Relaxed structures: I4/mmm Hf3Te2(001) on P63/mmc Mg(10-10)

6 cells of Hf3Te2(001) on 5 of Mg(10-10), with [1-10] along [0001]; the film is strained by +0.6% and +0.6% in the plane and −0.2% along its normal. The learned potential PET-MAD placed the film on the substrate, for up to three pairs of terminations. DFT then relaxed up to 6 Å on each side of the interface, with the rest of the substrate held and the rest of the film rigid, and the same atoms of each slab alone.

The interface (36 Hf, 50 Mg and 24 Te atoms), relaxed in r2SCAN+rVV10:
110
Lattice="0 5.2365 0 -15.7088 0 0 0 0 43.2" pbc="T T F"
Mg -12.571 3.925 6.972
Mg -9.429 3.925 6.972
Mg -6.287 3.925 6.972
Mg -3.146 3.925 6.972
Mg -0.004 3.925 6.972
Mg -14.142 1.307 7.736
Mg -11 1.307 7.736
Mg -7.858 1.307 7.736
Mg -4.717 1.307 7.736
Mg -1.575 1.307 7.736
Mg -14.141 3.926 9.663
Mg -10.999 3.926 9.663
Mg -7.857 3.926 9.663
Mg -4.716 3.926 9.663
Mg -1.574 3.926 9.663
Mg -12.569 1.31 10.514
Mg -9.427 1.31 10.514
Mg -6.285 1.31 10.514
Mg -3.144 1.31 10.514
Mg -0.002 1.31 10.514
Mg -12.567 3.927 12.369
Mg -9.425 3.927 12.369
Mg -6.284 3.927 12.369
Mg -3.142 3.927 12.369
Mg 0 3.927 12.369
Mg -14.138 1.309 13.276
Mg -10.996 1.309 13.276
Mg -7.854 1.309 13.276
Mg -4.713 1.309 13.276
Mg -1.571 1.309 13.276
Mg -14.142 3.921 15.116
Mg -11.003 3.933 15.124
Mg -7.853 3.918 15.13
Mg -4.704 3.933 15.123
Mg -1.566 3.922 15.115
Mg -12.579 1.326 16.029
Mg -9.433 1.302 16.015
Mg -6.272 1.3 16.016
Mg -3.129 1.328 16.03
Mg 0 1.275 16.035
Mg -9.434 3.915 17.899
Mg -6.27 3.913 17.898
Mg 0 3.869 17.886
Mg -12.582 3.954 17.891
Mg -3.125 3.958 17.89
Mg -7.851 1.244 18.681
Mg -11.018 1.364 18.722
Mg -4.687 1.364 18.73
Mg -14.154 1.266 18.774
Mg -1.555 1.273 18.777
Te -2.663 2.632 21.249
Te -0.027 5.176 21.238
Te -13.101 2.632 21.251
Te -7.883 2.614 21.277
Te -10.487 5.19 21.269
Te -5.279 5.189 21.267
Hf -10.502 2.578 22.616
Hf -5.263 2.577 22.616
Hf -0.028 2.579 22.605
Hf -13.121 5.234 22.609
Hf -7.882 5.23 22.619
Hf -2.644 5.232 22.609
Hf -13.123 2.602 24.276
Hf -7.882 2.596 24.285
Hf -2.641 2.6 24.276
Hf -10.504 5.211 24.282
Hf -5.26 5.211 24.281
Hf -0.028 5.209 24.273
Hf -10.5 2.595 25.977
Hf -5.264 2.595 25.977
Hf -0.028 2.595 25.977
Hf -13.118 5.214 25.977
Hf -7.882 5.214 25.977
Hf -2.646 5.214 25.977
Te -13.121 2.594 27.285
Te -7.884 2.594 27.285
Te -2.648 2.594 27.285
Te -10.503 5.212 27.285
Te -5.266 5.212 27.285
Te -0.03 5.212 27.285
Te -10.501 2.594 30.377
Te -5.264 2.594 30.377
Te -0.028 2.594 30.377
Te -13.119 5.212 30.377
Te -7.883 5.212 30.377
Te -2.646 5.212 30.377
Hf -13.116 2.595 31.686
Hf -7.88 2.595 31.686
Hf -2.643 2.595 31.686
Hf -10.498 5.213 31.686
Hf -5.261 5.213 31.686
Hf -0.025 5.213 31.686
Hf -10.498 2.593 33.376
Hf -5.262 2.593 33.376
Hf -0.025 2.593 33.376
Hf -13.116 5.211 33.376
Hf -7.88 5.211 33.376
Hf -2.643 5.211 33.376
Hf -13.118 2.593 35.053
Hf -7.881 2.593 35.053
Hf -2.645 2.593 35.053
Hf -10.5 5.212 35.053
Hf -5.263 5.212 35.053
Hf -0.027 5.212 35.053
Te -10.499 2.592 36.368
Te -5.263 2.592 36.368
Te -0.026 2.592 36.368
Te -13.117 5.21 36.368
Te -7.881 5.21 36.368
Te -2.645 5.21 36.368

The strained slab of I4/mmm Hf3Te2(001) alone (36 Hf and 24 Te atoms), relaxed in r2SCAN+rVV10:
60
Lattice="0 5.2365 0 -15.7088 0 0 0 0 28.8" pbc="T T F"
Te -13.118 2.593 6.819
Te -7.882 2.593 6.819
Te -2.645 2.593 6.819
Te -10.5 5.211 6.819
Te -5.263 5.211 6.819
Te -0.027 5.211 6.819
Hf -10.5 2.593 8.148
Hf -5.263 2.593 8.148
Hf -0.027 2.593 8.148
Hf -13.118 5.211 8.148
Hf -7.881 5.211 8.148
Hf -2.645 5.211 8.148
Hf -13.118 2.593 9.836
Hf -7.881 2.593 9.836
Hf -2.645 2.593 9.836
Hf -10.499 5.211 9.836
Hf -5.263 5.211 9.836
Hf -0.027 5.211 9.836
Hf -10.5 2.594 11.546
Hf -5.263 2.594 11.546
Hf -0.027 2.594 11.546
Hf -13.118 5.212 11.546
Hf -7.881 5.212 11.546
Hf -2.645 5.212 11.546
Te -13.12 2.592 12.854
Te -7.884 2.592 12.854
Te -2.647 2.592 12.854
Te -10.502 5.21 12.854
Te -5.266 5.21 12.854
Te -0.029 5.21 12.854
Te -10.5 2.592 15.946
Te -5.264 2.592 15.946
Te -0.028 2.592 15.946
Te -13.118 5.21 15.946
Te -7.882 5.21 15.946
Te -2.646 5.21 15.946
Hf -13.115 2.593 17.255
Hf -7.879 2.593 17.255
Hf -2.643 2.593 17.255
Hf -10.497 5.212 17.255
Hf -5.261 5.212 17.255
Hf -0.024 5.212 17.255
Hf -10.497 2.591 18.945
Hf -5.261 2.591 18.945
Hf -0.025 2.591 18.945
Hf -13.115 5.21 18.945
Hf -7.879 5.21 18.945
Hf -2.643 5.21 18.945
Hf -13.117 2.591 20.622
Hf -7.881 2.591 20.622
Hf -2.644 2.591 20.622
Hf -10.499 5.21 20.622
Hf -5.263 5.21 20.622
Hf -0.026 5.21 20.622
Te -10.498 2.59 21.937
Te -5.262 2.59 21.937
Te -0.026 2.59 21.937
Te -13.116 5.208 21.937
Te -7.88 5.208 21.937
Te -2.644 5.208 21.937
